Relaxed structures from a DFT study of PH2 adsorbed on Si-terminated IrSi(011) (axes b < a < c)

They can include metastable forms and reference structures, such as a clean host or a free molecule. Learned potentials proposed many of the starting structures, and made any amorphous part.

A slab (H2Ir48PSi48), relaxed in rev-vdW-DF2 with the first 48 atoms held:
99
Lattice="13.176 0 0 -5.5698 11.9409 0 0 0 22.5" pbc="T T F"
Si 6.923 2.416 6
Si -0.296 2.818 6
Si 2.237 5.401 6
Si 8.194 5.803 6
Si -2.449 8.386 6
Si 3.507 8.788 6
Si 6.04 11.371 6
Si -1.179 11.774 6
Ir 0.398 0.6 6.788
Ir 4.62 2.107 6.788
Ir 8.888 3.585 6.788
Ir -0.066 5.092 6.788
Ir 4.201 6.571 6.788
Ir 8.423 8.078 6.788
Ir -0.485 9.556 6.788
Ir 3.737 11.063 6.788
Ir 6.696 0.194 7.05
Ir 10.963 1.672 7.05
Ir 2.009 3.179 7.05
Ir 6.277 4.657 7.05
Ir -2.677 6.164 7.05
Ir 1.59 7.643 7.05
Ir 5.812 9.15 7.05
Ir -3.096 10.628 7.05
Si 2.703 0.961 7.837
Si 8.66 1.364 7.837
Si 11.193 3.947 7.837
Si 3.973 4.349 7.837
Si 6.506 6.932 7.837
Si -0.713 7.334 7.837
Si 1.82 9.917 7.837
Si 7.777 10.319 7.837
Si 12.434 0.724 8.916
Si 5.215 1.126 8.916
Si 7.747 3.709 8.916
Si 0.528 4.111 8.916
Si 3.061 6.694 8.916
Si 9.018 7.096 8.916
Si -1.625 9.68 8.916
Si 4.331 10.082 8.916
Ir 10.131 0.415 9.704
Ir 1.222 1.894 9.704
Ir 5.444 3.401 9.704
Ir 9.712 4.879 9.704
Ir 0.758 6.386 9.704
Ir 5.025 7.864 9.704
Ir -3.929 9.371 9.704
Ir 0.339 10.849 9.704
Ir 7.53 1.508 9.92
Ir -1.371 2.99 9.923
Ir 2.835 4.491 9.916
Ir 7.118 5.968 9.92
Ir -1.837 7.484 9.93
Ir 2.424 8.95 9.91
Ir 6.643 10.46 9.91
Ir -2.267 11.933 9.996
Si 4.825 5.639 10.749
Si 7.316 8.247 10.737
Si -4.568 11.624 10.739
Si 3.506 2.299 10.755
Si 9.515 2.655 10.753
Si -1.177 5.267 10.766
Si 0.123 8.635 10.77
Si 2.637 11.23 10.756
Si 0.151 2.184 11.88
Si 6.164 2.532 11.885
Si 8.635 5.151 11.883
Si 1.462 5.515 11.882
Si 3.913 8.131 11.874
Si -3.181 8.498 11.854
Si -0.729 11.127 11.878
Si 5.293 11.498 11.879
Ir 6.877 0.318 12.612
Ir 11.028 1.882 12.613
Ir 2.183 3.323 12.633
Ir 6.323 4.87 12.607
Ir -2.507 6.297 12.624
Ir 1.604 7.861 12.572
Ir 5.958 9.266 12.581
Ir 4.216 1.375 12.797
Ir 8.406 2.908 12.818
Ir -0.473 4.359 12.837
Ir 3.7 5.894 12.807
Ir 8.023 7.35 12.803
Ir 3.352 10.332 12.824
Ir -2.99 10.79 12.822
Ir 7.548 11.865 12.825
Ir -0.934 8.877 13.105
Si 9.141 0.679 13.416
Si 4.448 3.655 13.419
Si 10.373 4.074 13.443
Si 5.676 7.056 13.412
Si 8.163 9.623 13.364
Si 1.878 1.132 13.452
Si -0.239 6.621 13.466
Si 1.072 10.062 13.454
P -2.221 9.792 14.748
H -3.136 9.015 15.514
H -1.675 10.635 15.753

A slab (H2Ir48PSi48), relaxed in rev-vdW-DF2 with the first 48 atoms held:
99
Lattice="13.176 0 0 -5.5698 11.9409 0 0 0 22.5" pbc="T T F"
Si 6.923 2.416 6
Si -0.296 2.818 6
Si 2.237 5.401 6
Si 8.194 5.803 6
Si -2.449 8.386 6
Si 3.507 8.788 6
Si 6.04 11.371 6
Si -1.179 11.774 6
Ir 0.398 0.6 6.788
Ir 4.62 2.107 6.788
Ir 8.888 3.585 6.788
Ir -0.066 5.092 6.788
Ir 4.201 6.571 6.788
Ir 8.423 8.078 6.788
Ir -0.485 9.556 6.788
Ir 3.737 11.063 6.788
Ir 6.696 0.194 7.05
Ir 10.963 1.672 7.05
Ir 2.009 3.179 7.05
Ir 6.277 4.657 7.05
Ir -2.677 6.164 7.05
Ir 1.59 7.643 7.05
Ir 5.812 9.15 7.05
Ir -3.096 10.628 7.05
Si 2.703 0.961 7.837
Si 8.66 1.364 7.837
Si 11.193 3.947 7.837
Si 3.973 4.349 7.837
Si 6.506 6.932 7.837
Si -0.713 7.334 7.837
Si 1.82 9.917 7.837
Si 7.777 10.319 7.837
Si 12.434 0.724 8.916
Si 5.215 1.126 8.916
Si 7.747 3.709 8.916
Si 0.528 4.111 8.916
Si 3.061 6.694 8.916
Si 9.018 7.096 8.916
Si -1.625 9.68 8.916
Si 4.331 10.082 8.916
Ir 10.131 0.415 9.704
Ir 1.222 1.894 9.704
Ir 5.444 3.401 9.704
Ir 9.712 4.879 9.704
Ir 0.758 6.386 9.704
Ir 5.025 7.864 9.704
Ir -3.929 9.371 9.704
Ir 0.339 10.849 9.704
Ir 7.52 1.499 9.904
Ir -1.378 2.972 9.91
Ir 2.833 4.506 9.902
Ir 7.111 5.958 9.908
Ir -1.853 7.471 9.91
Ir 2.425 8.941 9.905
Ir 6.643 10.456 9.912
Ir 3.342 0.041 10.01
Si 3.503 2.335 10.719
Si 9.498 2.647 10.727
Si -1.178 5.253 10.729
Si 4.823 5.635 10.736
Si 7.311 8.239 10.736
Si 0.131 8.605 10.729
Si 2.641 11.217 10.727
Si -4.552 11.596 10.751
Si 0.084 2.098 11.876
Si 6.077 2.462 11.869
Si 8.568 5.088 11.877
Si 1.426 5.427 11.874
Si 3.9 8.088 11.876
Si -3.26 8.43 11.888
Si -0.803 10.969 11.869
Si 5.239 11.418 11.878
Ir 6.828 0.216 12.533
Ir 10.945 1.822 12.567
Ir 2.171 3.21 12.556
Ir 6.257 4.799 12.57
Ir -2.547 6.207 12.57
Ir 1.586 7.777 12.557
Ir 5.949 9.207 12.582
Ir -3.127 10.734 12.624
Ir 4.164 1.16 12.733
Ir 8.326 2.84 12.775
Ir -0.511 4.281 12.776
Ir 3.65 5.853 12.776
Ir 7.97 7.267 12.779
Ir -1.017 8.784 12.798
Ir 3.301 10.264 12.791
Ir 7.462 11.806 12.794
Si 9.069 0.611 13.387
Si 1.82 1.023 13.427
Si 10.313 4.001 13.405
Si -0.285 6.553 13.411
Si 5.64 6.989 13.415
Si 8.187 9.542 13.423
Si 0.973 9.948 13.416
Si 4.345 3.684 13.512
P 4.689 1.929 14.87
H 5.965 1.743 15.461
H 3.785 1.705 15.942

A slab (H2Ir48PSi48), relaxed in rev-vdW-DF2 with the first 48 atoms held:
99
Lattice="13.176 0 0 -5.5698 11.9409 0 0 0 22.5" pbc="T T F"
Si 6.923 2.416 6
Si -0.296 2.818 6
Si 2.237 5.401 6
Si 8.194 5.803 6
Si -2.449 8.386 6
Si 3.507 8.788 6
Si 6.04 11.371 6
Si -1.179 11.774 6
Ir 0.398 0.6 6.788
Ir 4.62 2.107 6.788
Ir 8.888 3.585 6.788
Ir -0.066 5.092 6.788
Ir 4.201 6.571 6.788
Ir 8.423 8.078 6.788
Ir -0.485 9.556 6.788
Ir 3.737 11.063 6.788
Ir 6.696 0.194 7.05
Ir 10.963 1.672 7.05
Ir 2.009 3.179 7.05
Ir 6.277 4.657 7.05
Ir -2.677 6.164 7.05
Ir 1.59 7.643 7.05
Ir 5.812 9.15 7.05
Ir -3.096 10.628 7.05
Si 2.703 0.961 7.837
Si 8.66 1.364 7.837
Si 11.193 3.947 7.837
Si 3.973 4.349 7.837
Si 6.506 6.932 7.837
Si -0.713 7.334 7.837
Si 1.82 9.917 7.837
Si 7.777 10.319 7.837
Si 12.434 0.724 8.916
Si 5.215 1.126 8.916
Si 7.747 3.709 8.916
Si 0.528 4.111 8.916
Si 3.061 6.694 8.916
Si 9.018 7.096 8.916
Si -1.625 9.68 8.916
Si 4.331 10.082 8.916
Ir 10.131 0.415 9.704
Ir 1.222 1.894 9.704
Ir 5.444 3.401 9.704
Ir 9.712 4.879 9.704
Ir 0.758 6.386 9.704
Ir 5.025 7.864 9.704
Ir -3.929 9.371 9.704
Ir 0.339 10.849 9.704
Ir 7.527 1.506 9.915
Ir -1.375 2.977 9.913
Ir 2.842 4.492 9.914
Ir 7.114 5.962 9.912
Ir -1.848 7.475 9.913
Ir 2.433 8.949 9.911
Ir -2.256 11.931 9.912
Ir 6.645 10.46 9.981
Si -1.173 5.256 10.745
Si 4.832 5.63 10.741
Si 7.312 8.24 10.749
Si 0.138 8.623 10.738
Si 2.631 11.231 10.739
Si -4.528 11.61 10.743
Si 3.515 2.275 10.751
Si 9.512 2.652 10.751
Si 0.122 2.158 11.887
Si 6.148 2.494 11.885
Si 8.603 5.136 11.88
Si 1.457 5.487 11.88
Si 3.962 8.099 11.878
Si -3.226 8.48 11.873
Si -0.757 11.106 11.88
Si 5.267 11.491 11.869
Ir 6.86 0.289 12.595
Ir 11 1.866 12.612
Ir 2.174 3.284 12.603
Ir 6.306 4.806 12.595
Ir -2.529 6.274 12.585
Ir 1.633 7.828 12.577
Ir -3.053 10.808 12.6
Ir 5.92 9.308 12.711
Ir 4.206 1.345 12.809
Ir 8.392 2.886 12.814
Ir -0.483 4.349 12.814
Ir 3.7 5.864 12.779
Ir 7.971 7.325 12.8
Ir -0.982 8.855 12.803
Ir 3.318 10.321 12.804
Ir 7.518 11.84 12.79
Si 9.11 0.66 13.42
Si 1.87 1.067 13.412
Si 4.425 3.625 13.428
Si 10.359 4.062 13.418
Si -0.259 6.628 13.411
Si 8.271 9.597 13.417
Si 0.989 10.015 13.41
Si 5.7 6.905 13.577
P 5.41 8.69 14.896
H 4.142 8.961 15.477
H 6.323 8.98 15.943

A slab (H2Ir48PSi48), relaxed in rev-vdW-DF2 with the first 48 atoms held:
99
Lattice="13.176 0 0 -5.5698 11.9409 0 0 0 22.5" pbc="T T F"
Si 6.923 2.416 6
Si -0.296 2.818 6
Si 2.237 5.401 6
Si 8.194 5.803 6
Si -2.449 8.386 6
Si 3.507 8.788 6
Si 6.04 11.371 6
Si -1.179 11.774 6
Ir 0.398 0.6 6.788
Ir 4.62 2.107 6.788
Ir 8.888 3.585 6.788
Ir -0.066 5.092 6.788
Ir 4.201 6.571 6.788
Ir 8.423 8.078 6.788
Ir -0.485 9.556 6.788
Ir 3.737 11.063 6.788
Ir 6.696 0.194 7.05
Ir 10.963 1.672 7.05
Ir 2.009 3.179 7.05
Ir 6.277 4.657 7.05
Ir -2.677 6.164 7.05
Ir 1.59 7.643 7.05
Ir 5.812 9.15 7.05
Ir -3.096 10.628 7.05
Si 2.703 0.961 7.837
Si 8.66 1.364 7.837
Si 11.193 3.947 7.837
Si 3.973 4.349 7.837
Si 6.506 6.932 7.837
Si -0.713 7.334 7.837
Si 1.82 9.917 7.837
Si 7.777 10.319 7.837
Si 12.434 0.724 8.916
Si 5.215 1.126 8.916
Si 7.747 3.709 8.916
Si 0.528 4.111 8.916
Si 3.061 6.694 8.916
Si 9.018 7.096 8.916
Si -1.625 9.68 8.916
Si 4.331 10.082 8.916
Ir 10.131 0.415 9.704
Ir 1.222 1.894 9.704
Ir 5.444 3.401 9.704
Ir 9.712 4.879 9.704
Ir 0.758 6.386 9.704
Ir 5.025 7.864 9.704
Ir -3.929 9.371 9.704
Ir 0.339 10.849 9.704
Ir 7.53 1.507 9.92
Ir -1.377 2.979 9.917
Ir 2.841 4.484 9.91
Ir 7.117 5.965 9.92
Ir -1.847 7.468 9.947
Ir 2.417 8.938 9.904
Ir 6.647 10.467 9.914
Ir -2.261 11.93 9.919
Si 3.518 2.268 10.742
Si -1.154 5.251 10.746
Si 4.823 5.636 10.743
Si 7.314 8.251 10.729
Si 2.635 11.218 10.739
Si 9.515 2.649 10.751
Si 0.115 8.636 10.8
Si -4.539 11.608 10.758
Si 1.498 5.48 11.833
Si -3.2 8.505 11.825
Si 0.123 2.157 11.881
Si 6.148 2.505 11.88
Si 8.612 5.137 11.878
Si 3.931 8.12 11.864
Si -0.768 11.052 11.913
Si 5.269 11.474 11.886
Ir 6.847 0.275 12.576
Ir 10.999 1.864 12.617
Ir 2.172 3.282 12.592
Ir 6.307 4.843 12.599
Ir 1.639 7.855 12.572
Ir 5.968 9.254 12.579
Ir -3.053 10.804 12.647
Ir -2.576 6.294 12.748
Ir 4.212 1.346 12.795
Ir 8.388 2.889 12.813
Ir -0.487 4.357 12.826
Ir 3.707 5.874 12.807
Ir 7.999 7.339 12.789
Ir 3.324 10.307 12.81
Ir 7.508 11.855 12.815
Ir -0.991 8.807 13.077
Si 9.105 0.649 13.408
Si 1.88 1.073 13.424
Si 4.429 3.628 13.416
Si 5.674 7.043 13.417
Si 8.208 9.622 13.383
Si 10.37 4.029 13.452
Si -0.059 6.554 13.46
Si 1.01 10.021 13.482
P -2.323 7.645 14.638
H -3.478 8.224 15.234
H -1.769 6.979 15.775
